Relaxed structures: LaRh2Pt3

In LaRh2Pt3, a fraction x of the Rh atoms was replaced by Co. Every composition used one cell of 12 atoms with 4 of these sites, and the atoms and the lattice relaxed.

LaRh2Pt3 (Cmmm), relaxed in HSE12s:
{"group": "Cmmm", "cell": {"a": 5.297, "b": 9.315, "c": 4.341}, "sites": [["La", "2a", 0, 0, 0], ["Pt", "2c", 0, 0.5, 0.5], ["Pt", "4i", 0, 0.3305, 0], ["Rh", "4f", 0.25, 0.25, 0.5]]}

LaRh2Pt3 (Cmmm), relaxed in HSE06:
{"group": "Cmmm", "cell": {"a": 5.31, "b": 9.327, "c": 4.344}, "sites": [["La", "2a", 0, 0, 0], ["Pt", "2c", 0, 0.5, 0.5], ["Pt", "4i", 0, 0.3303, 0], ["Rh", "4f", 0.25, 0.25, 0.5]]}

La2CoRh3Pt6 (C2/m), spin-polarized, not the ground state, relaxed in PBEsol:
{"group": "C2/m", "cell": {"a": 10.559, "b": 8.614, "c": 5.222, "beta": 118.25}, "sites": [["Co", "2c", 0, 0, 0.5], ["La", "4e", 0.25, 0.25, 0], ["Pt", "4i", 0.2487, 0, 0.5051], ["Pt", "8j", 0.0781, 0.2472, 0.3338], ["Rh", "2a", 0, 0, 0], ["Rh", "2b", 0, 0.5, 0], ["Rh", "2d", 0, 0.5, 0.5]]}

La2CoRh3Pt6 (C2/m), spin-polarized, not the ground state, relaxed in HSE06 (doubtful):
{"group": "C2/m", "cell": {"a": 10.686, "b": 8.762, "c": 5.245, "beta": 118.53}, "sites": [["Co", "2c", 0, 0, 0.5], ["La", "4e", 0.25, 0.25, 0], ["Pt", "4i", 0.2483, 0, 0.4957], ["Pt", "8j", 0.0801, 0.2496, 0.3275], ["Rh", "2a", 0, 0, 0], ["Rh", "2b", 0, 0.5, 0], ["Rh", "2d", 0, 0.5, 0.5]]}

LaCoRhPt3 (Imma), spin-polarized, not the ground state, relaxed in PBEsol:
{"group": "Imma", "cell": {"a": 8.601, "b": 9.339, "c": 5.12}, "sites": [["Co", "4a", 0, 0, 0], ["La", "4d", 0.25, 0.25, 0.75], ["Pt", "4e", 0, 0.25, 0.2369], ["Pt", "8g", 0.25, 0.0763, 0.25], ["Rh", "4b", 0, 0, 0.5]]}

LaCoRhPt3 (Imma), spin-polarized, not the ground state, relaxed in HSE12s:
{"group": "Imma", "cell": {"a": 8.851, "b": 9.46, "c": 5.195}, "sites": [["Co", "4b", 0, 0, 0.5], ["La", "4d", 0.25, 0.25, 0.75], ["Pt", "4e", 0, 0.25, 0.238], ["Pt", "8g", 0.25, 0.0821, 0.25], ["Rh", "4a", 0, 0, 0]]}

LaCoRhPt3 (Imma), spin-polarized, not the ground state, relaxed in HSE06:
{"group": "Imma", "cell": {"a": 8.806, "b": 9.476, "c": 5.181}, "sites": [["Co", "4b", 0, 0, 0.5], ["La", "4d", 0.25, 0.25, 0.75], ["Pt", "4e", 0, 0.25, 0.239], ["Pt", "8g", 0.25, 0.0803, 0.25], ["Rh", "4a", 0, 0, 0]]}

La2Co3RhPt6 (C2/m), spin-polarized, not the ground state, relaxed in PBEsol:
{"group": "C2/m", "cell": {"a": 10.626, "b": 8.518, "c": 5.049, "beta": 117.35}, "sites": [["Co", "2b", 0, 0.5, 0], ["Co", "2c", 0, 0, 0.5], ["Co", "2d", 0, 0.5, 0.5], ["La", "4e", 0.25, 0.25, 0], ["Pt", "4i", 0.2497, 0, 0.507], ["Pt", "8j", 0.0726, 0.2541, 0.3266], ["Rh", "2a", 0, 0, 0]]}

LaCo2Pt3 (Cmmm), spin-polarized, relaxed in r2SCAN:
{"group": "Cmmm", "cell": {"a": 5.016, "b": 9.735, "c": 4.274}, "sites": [["Co", "4f", 0.25, 0.25, 0.5], ["La", "2a", 0, 0, 0], ["Pt", "2c", 0, 0.5, 0.5], ["Pt", "4i", 0, 0.3163, 0]]}

LaCo2Pt3 (Cmmm), spin-polarized, relaxed in PBEsol:
{"group": "Cmmm", "cell": {"a": 4.962, "b": 9.514, "c": 4.236}, "sites": [["Co", "4f", 0.25, 0.25, 0.5], ["La", "2a", 0, 0, 0], ["Pt", "2c", 0, 0.5, 0.5], ["Pt", "4i", 0, 0.3208, 0]]}

LaCo2Pt3 (Cmmm), spin-polarized, relaxed in HSE12s:
{"group": "Cmmm", "cell": {"a": 5.228, "b": 9.497, "c": 4.398}, "sites": [["Co", "4f", 0.25, 0.25, 0.5], ["La", "2a", 0, 0, 0], ["Pt", "2c", 0, 0.5, 0.5], ["Pt", "4i", 0, 0.3244, 0]]}

LaCo2Pt3 (Cmmm), spin-polarized, relaxed in HSE06:
{"group": "Cmmm", "cell": {"a": 5.074, "b": 9.633, "c": 4.357}, "sites": [["Co", "4f", 0.25, 0.25, 0.5], ["La", "2a", 0, 0, 0], ["Pt", "2c", 0, 0.5, 0.5], ["Pt", "4i", 0, 0.32, 0]]}
